Relaxed structures: R-3m BaGeF6(10-10) on Fm-3m PbTe(100)

2 cells of BaGeF6(10-10) on 5 of PbTe(100), with [1-21-3] along [01-3]; the film is strained by +3.1% and +0.1% in the plane and −0.4% along its normal. The learned potential PET-MAD placed the film on the substrate, for up to three pairs of terminations. DFT then relaxed up to 6 Å on each side of the interface, with the rest of the substrate held and the rest of the film rigid, and the same atoms of each slab alone.

The interface (18 Ba, 108 F, 18 Ge, 35 Pb and 35 Te atoms), relaxed in r2SCAN+rVV10:
214
Lattice="4.6017 9.2034 0 -9.2034 4.6017 0 0 0 56" pbc="T T F"
Te -2.306 2.303 7.291
Te -6.907 6.905 7.291
Te -2.306 6.905 7.291
Te 2.296 6.905 7.291
Te -2.306 11.506 7.291
Pb -0.006 0.011 7.441
Pb -4.607 4.613 7.441
Pb -0.006 4.613 7.441
Pb -4.607 9.214 7.441
Pb -0.006 9.214 7.441
Pb -2.298 2.302 10.414
Pb -6.9 6.903 10.414
Pb -2.298 6.903 10.414
Pb 2.304 6.903 10.414
Pb -2.298 11.505 10.414
Te -4.602 4.597 10.513
Te 0 4.597 10.513
Te -4.602 9.199 10.513
Te 0 9.199 10.513
Te -4.602 13.801 10.513
Pb 0 0 13.806
Te -2.301 2.301 13.806
Pb -4.602 4.602 13.806
Pb 0 4.602 13.806
Te -6.902 6.902 13.806
Te -2.301 6.902 13.806
Te 2.301 6.902 13.806
Pb -4.602 9.203 13.806
Pb 0 9.203 13.806
Te -2.301 11.504 13.806
Te 0 0 17.06
Pb -2.301 2.301 17.06
Te -4.602 4.602 17.06
Te 0 4.602 17.06
Pb -6.902 6.902 17.06
Pb -2.301 6.902 17.06
Pb 2.301 6.902 17.06
Te -4.602 9.203 17.06
Te 0 9.203 17.06
Pb -2.301 11.504 17.06
Pb 0 0 20.314
Te -2.301 2.301 20.314
Pb -4.602 4.602 20.314
Pb 0 4.602 20.314
Te -6.902 6.902 20.314
Te -2.301 6.902 20.314
Te 2.301 6.902 20.314
Pb -4.602 9.203 20.314
Pb 0 9.203 20.314
Te -2.301 11.504 20.314
Pb -2.318 2.323 23.642
Te -0.028 4.619 23.572
Te -4.646 9.202 23.632
Te -0.044 9.218 23.61
Te 4.571 9.206 23.588
Te -4.638 4.601 23.685
Pb -6.908 6.879 23.697
Pb -2.34 6.92 23.747
Pb 2.282 6.923 23.657
Pb -2.342 11.492 23.671
Pb 0.123 4.65 26.593
Te -2.258 2.341 26.727
Pb 4.587 9.176 26.664
Pb 0.076 9.304 26.691
Pb -4.503 4.577 26.805
Te -6.965 6.842 26.832
Te 2.242 6.959 26.757
Pb -4.668 9.133 26.758
Te -2.326 6.919 26.905
Te -2.432 11.478 26.87
F 1.867 4.623 29.21
F -0.148 11.232 29.172
F -4.777 8.611 29.66
F -3.141 4.064 29.768
F -5.38 10.993 29.797
F -2.231 1.743 30.047
Ge -3.741 2.565 30.548
Ge -6.093 9.505 30.487
Ba -0.391 3.725 30.622
Ba -2.673 10.664 30.562
F -5.242 3.437 31.153
F -6.724 7.961 31.244
F 3.285 8.698 31.243
F 1.78 5.823 31.324
F -3.661 6.441 31.265
F 0.238 10.255 31.356
F 0.362 1.453 31.732
F -1.126 6.025 31.747
F -1.962 8.374 31.717
F -3.398 12.928 31.758
F -4.998 9.759 31.935
F -2.843 3.055 32.062
Ba -5.912 5.701 32.624
Ge -2.524 6.865 32.554
Ge 4.385 9.141 32.55
Ba 1 8.012 32.655
F -1.594 0.811 33.343
F -0.149 3.857 33.284
F -2.443 10.752 33.28
F -3.039 5.371 33.421
F -3.886 7.723 33.38
F -5.326 12.229 33.401
F -8.321 4.96 33.925
F -1.395 7.279 33.909
F -5.321 3.375 33.999
F 1.589 5.677 34.02
F -6.917 7.88 33.991
F -0.003 10.176 34.027
Ba -2.552 2.992 34.727
Ge 0.905 4.163 34.725
Ba -4.844 9.886 34.7
Ge -1.397 11.065 34.722
F 0.187 2.664 35.445
F -5.895 5.787 35.364
F 1.007 8.088 35.364
F -2.114 9.566 35.445
F -0.457 5.079 35.452
F -2.757 11.981 35.452
F -3.484 5.163 36.077
F 3.418 7.464 36.077
F -4.126 7.572 36.084
F 2.776 9.873 36.084
F 1.953 4.455 36.165
F -0.348 11.357 36.165
Ba -8.302 4.926 36.812
Ge -4.848 6.078 36.81
Ba -1.399 7.227 36.812
Ge 2.055 8.379 36.81
F -2.444 3.102 37.454
F -5.565 4.581 37.535
F 1.338 6.882 37.535
F -6.209 6.996 37.542
F 0.694 9.297 37.542
F -4.745 10.005 37.454
F -0.033 2.479 38.168
F -0.675 4.888 38.174
F -2.334 9.381 38.168
F -2.976 11.79 38.174
F -3.799 6.372 38.255
F 3.103 8.673 38.255
Ge -1.396 3.393 38.901
Ba 2.052 4.543 38.903
Ge -3.697 10.296 38.901
Ba -0.249 11.445 38.903
F -8.196 5.02 39.544
F -1.293 7.321 39.544
F -2.114 1.897 39.626
F -2.757 4.312 39.633
F -4.414 8.8 39.626
F -5.058 11.214 39.633
F -0.348 3.688 40.346
F -5.785 4.396 40.258
F 1.117 6.697 40.258
F -6.427 6.805 40.264
F 0.475 9.106 40.264
F -2.649 10.59 40.346
Ge -7.148 5.311 40.991
Ba -3.7 6.46 40.993
Ge -0.246 7.612 40.991
Ba 3.203 8.761 40.993
F 2.158 4.636 41.634
F -0.143 11.539 41.634
F 0.694 1.627 41.723
F -0.963 6.115 41.716
F -1.607 8.53 41.723
F -3.264 13.018 41.716
F -2.334 1.712 42.348
F -4.635 8.614 42.348
F -2.976 4.121 42.355
F -6.1 5.605 42.436
F 0.803 7.906 42.436
F -5.277 11.023 42.355
Ge -3.694 2.625 43.073
Ba -0.231 3.801 43.114
Ge -5.995 9.527 43.073
Ba -2.532 10.703 43.114
F -5.074 3.507 43.81
F 1.829 5.808 43.81
F -6.673 8.017 43.794
F 0.23 10.318 43.794
F -3.696 6.431 43.871
F 3.206 8.731 43.871
F 0.244 1.441 44.411
F -1.216 5.969 44.424
F -2.057 8.344 44.411
F -3.516 12.872 44.424
F -2.631 2.934 44.51
F -4.932 9.836 44.51
Ba -6.105 5.673 45.193
Ge -2.585 6.827 45.239
Ba 0.797 7.974 45.193
Ge 4.318 9.128 45.239
F -0.005 3.857 45.829
F -2.306 10.759 45.829
F -3.175 5.312 46.048
F -3.996 7.642 46.048
F 3.727 7.613 46.048
F 2.907 9.943 46.048
F -5.294 3.444 46.575
F -8.382 4.925 46.557
F 1.608 5.745 46.575
F -1.479 7.226 46.557
F -6.789 7.928 46.585
F 0.113 10.228 46.585
Ba -2.407 3.042 47.161
Ba -4.708 9.945 47.161
Ge 0.987 4.199 47.351
Ge -1.314 11.101 47.351
F 0.317 2.688 48.021
F -0.455 5.019 48.002
F -1.984 9.59 48.021
F -2.756 11.922 48.002
F 2.116 4.576 48.69
F -0.185 11.479 48.69

The strained slab of R-3m BaGeF6(10-10) alone (18 Ba, 108 F and 18 Ge atoms), relaxed in r2SCAN+rVV10:
144
Lattice="4.6017 9.2034 0 -9.2034 4.6017 0 0 0 33.6" pbc="T T F"
F 1.989 4.521 7.038
F -0.312 11.424 7.039
F -2.337 1.793 7.71
F -3.12 4.114 7.71
F -4.638 8.695 7.708
F -5.422 11.018 7.708
Ge -3.784 2.596 8.37
Ge -6.085 9.5 8.37
Ba -0.4 3.748 8.544
Ba -2.702 10.651 8.544
F -5.207 3.464 9.146
F 1.695 5.766 9.145
F -6.69 7.949 9.142
F 0.211 10.25 9.143
F -3.638 6.474 9.16
F 3.264 8.776 9.159
F 0.366 1.483 9.657
F -1.114 6.048 9.652
F -1.936 8.388 9.658
F -3.416 12.953 9.652
F -2.79 2.933 9.889
F -5.091 9.835 9.89
Ba -5.9 5.719 10.526
Ge -2.518 6.869 10.469
Ba 1.002 8.02 10.526
Ge 4.383 9.169 10.469
F -0.157 3.863 11.185
F -2.459 10.768 11.185
F -1.581 0.829 11.287
F -3.036 5.35 11.296
F -3.881 7.731 11.287
F -5.337 12.252 11.297
F -8.303 4.961 11.833
F -1.401 7.263 11.834
F -5.327 3.384 11.909
F 1.576 5.685 11.909
F -6.926 7.888 11.89
F -0.023 10.189 11.891
Ba -2.563 2.994 12.6
Ge 0.9 4.171 12.627
Ba -4.864 9.896 12.6
Ge -1.401 11.074 12.627
F 0.184 2.672 13.344
F -5.898 5.794 13.262
F 1.004 8.095 13.262
F -2.117 9.574 13.344
F -0.46 5.086 13.351
F -2.76 11.989 13.351
F -3.487 5.171 13.976
F 3.415 7.472 13.976
F -4.129 7.58 13.983
F 2.773 9.881 13.983
F 1.95 4.462 14.064
F -0.351 11.365 14.064
Ba -8.305 4.934 14.711
Ge -4.85 6.085 14.709
Ba -1.402 7.235 14.711
Ge 2.052 8.386 14.709
F -2.447 3.11 15.352
F -5.568 4.589 15.434
F 1.335 6.89 15.434
F -6.212 7.004 15.441
F 0.691 9.305 15.441
F -4.748 10.013 15.352
F -0.036 2.487 16.066
F -0.678 4.895 16.073
F -2.337 9.389 16.066
F -2.979 11.798 16.073
F -3.802 6.38 16.154
F 3.1 8.681 16.154
Ge -1.399 3.401 16.799
Ba 2.049 4.551 16.801
Ge -3.7 10.304 16.799
Ba -0.252 11.453 16.801
F -8.199 5.027 17.443
F -1.296 7.328 17.443
F -2.117 1.905 17.524
F -2.76 4.319 17.531
F -4.418 8.807 17.524
F -5.061 11.222 17.531
F -0.351 3.695 18.244
F -5.788 4.404 18.157
F 1.114 6.705 18.157
F -6.43 6.813 18.163
F 0.472 9.114 18.163
F -2.652 10.598 18.244
Ge -7.151 5.319 18.89
Ba -3.703 6.468 18.892
Ge -0.249 7.619 18.89
Ba 3.2 8.769 18.892
F 2.155 4.644 19.533
F -0.146 11.546 19.533
F 0.691 1.635 19.622
F -0.966 6.123 19.615
F -1.61 8.538 19.622
F -3.267 13.026 19.615
F -2.337 1.72 20.247
F -4.638 8.622 20.247
F -2.979 4.128 20.253
F -6.103 5.613 20.334
F 0.799 7.914 20.334
F -5.28 11.031 20.253
Ge -3.697 2.633 20.971
Ba -0.234 3.808 21.013
Ge -5.998 9.535 20.971
Ba -2.535 10.711 21.013
F -5.077 3.515 21.709
F 1.825 5.816 21.709
F -6.676 8.024 21.693
F 0.227 10.325 21.693
F -3.699 6.438 21.77
F 3.203 8.739 21.77
F 0.241 1.449 22.31
F -1.219 5.977 22.323
F -2.06 8.351 22.31
F -3.519 12.879 22.323
F -2.634 2.941 22.409
F -4.935 9.844 22.409
Ba -6.108 5.681 23.091
Ge -2.588 6.835 23.138
Ba 0.794 7.982 23.091
Ge 4.315 9.136 23.138
F -0.008 3.864 23.728
F -2.309 10.767 23.728
F -3.178 5.32 23.947
F -3.999 7.649 23.947
F 3.724 7.621 23.947
F 2.904 9.95 23.947
F -5.297 3.451 24.474
F -8.385 4.933 24.456
F 1.605 5.752 24.474
F -1.482 7.234 24.456
F -6.792 7.935 24.483
F 0.11 10.236 24.483
Ba -2.41 3.05 25.06
Ba -4.711 9.953 25.06
Ge 0.984 4.206 25.25
Ge -1.317 11.109 25.25
F 0.314 2.696 25.92
F -0.458 5.027 25.901
F -1.987 9.598 25.92
F -2.759 11.929 25.901
F 2.113 4.584 26.589
F -0.188 11.486 26.589
